Relaxed surfaces of PbO2 (P42/mnm)

Miller indices refer to the conventional cell with roughly a = 5.0 Å, c = 3.4 Å. A slab's termination, or an adsorbate's site, needn't be the most stable one. Unless it was free, the lattice is the bulk crystal's, which may come from another functional.

A (110) slab with H added as an adsorbate (1 H, 24 O and 12 Pb atoms), relaxed in r2SCAN with the first 24 atoms held:
37
Lattice="6.809 0 0 0 7.0505 0 0 0 24.1881" pbc="T T F"
O 0 0 5.982
O 3.405 0 5.982
O 1.702 2.221 7.103
O 5.107 2.221 7.103
O 1.702 4.829 7.103
O 5.107 4.829 7.103
Pb 1.702 0 7.214
Pb 5.107 0 7.214
Pb 0 3.525 7.37
Pb 3.405 3.525 7.37
O 0 0 8.693
O 3.405 0 8.693
O 0 3.525 9.477
O 3.405 3.525 9.477
Pb 0 0 10.844
Pb 3.405 0 10.844
O 1.702 1.394 10.844
O 5.107 1.394 10.844
Pb 1.702 3.525 10.844
Pb 5.107 3.525 10.844
O 1.702 5.656 10.844
O 5.107 5.656 10.844
O 0 3.525 12.211
O 3.405 3.525 12.211
O 6.808 7.002 12.983
O 3.402 7.041 13.118
Pb 3.401 3.466 14.307
Pb 6.806 3.527 14.335
Pb 1.652 7.025 14.449
Pb 5.151 7.023 14.448
O 1.699 2.167 14.583
O 5.102 2.165 14.577
O 1.741 4.826 14.667
O 5.061 4.825 14.673
O 6.805 7.001 15.74
O 3.402 0.086 15.884
H 3.405 6.432 16.543

A (110) slab (24 O and 12 Pb atoms), relaxed in HSE06+D4 with the first 24 atoms held:
36
Lattice="6.809 0 0 0 7.0505 0 0 0 24.1881" pbc="T T F"
O 0 0 5.982
O 3.405 0 5.982
O 1.702 2.221 7.103
O 5.107 2.221 7.103
O 1.702 4.829 7.103
O 5.107 4.829 7.103
Pb 1.702 0 7.214
Pb 5.107 0 7.214
Pb 0 3.525 7.37
Pb 3.405 3.525 7.37
O 0 0 8.693
O 3.405 0 8.693
O 0 3.525 9.477
O 3.405 3.525 9.477
Pb 0 0 10.844
Pb 3.405 0 10.844
O 1.702 1.394 10.844
O 5.107 1.394 10.844
Pb 1.702 3.525 10.844
Pb 5.107 3.525 10.844
O 1.702 5.656 10.844
O 5.107 5.656 10.844
O 0 3.525 12.211
O 3.405 3.525 12.211
O 0 0 12.965
O 3.405 0 12.965
Pb 0 3.525 14.283
Pb 3.405 3.525 14.283
Pb 1.702 0 14.432
Pb 5.107 0 14.432
O 1.702 2.231 14.521
O 5.107 2.231 14.521
O 1.702 4.819 14.521
O 5.107 4.819 14.521
O 0 0 15.632
O 3.405 0 15.632

A (110) slab with H added as an adsorbate (1 H, 24 O and 12 Pb atoms), relaxed in HSE06+D4 with the first 24 atoms held:
37
Lattice="6.809 0 0 0 7.0505 0 0 0 24.1881" pbc="T T F"
O 0 0 5.982
O 3.405 0 5.982
O 1.702 2.221 7.103
O 5.107 2.221 7.103
O 1.702 4.829 7.103
O 5.107 4.829 7.103
Pb 1.702 0 7.214
Pb 5.107 0 7.214
Pb 0 3.525 7.37
Pb 3.405 3.525 7.37
O 0 0 8.693
O 3.405 0 8.693
O 0 3.525 9.477
O 3.405 3.525 9.477
Pb 0 0 10.844
Pb 3.405 0 10.844
O 1.702 1.394 10.844
O 5.107 1.394 10.844
Pb 1.702 3.525 10.844
Pb 5.107 3.525 10.844
O 1.702 5.656 10.844
O 5.107 5.656 10.844
O 0 3.525 12.211
O 3.405 3.525 12.211
O 3.405 0.033 12.951
O 0 0.007 13.088
Pb 3.405 3.525 14.312
Pb 0 3.569 14.287
Pb 1.752 0.018 14.399
Pb 5.058 0.018 14.4
O 1.695 4.874 14.525
O 5.115 4.875 14.525
O 1.666 2.219 14.597
O 5.144 2.219 14.598
O 3.405 0.034 15.663
O 0.001 6.972 15.808
H 0.001 0.596 16.493
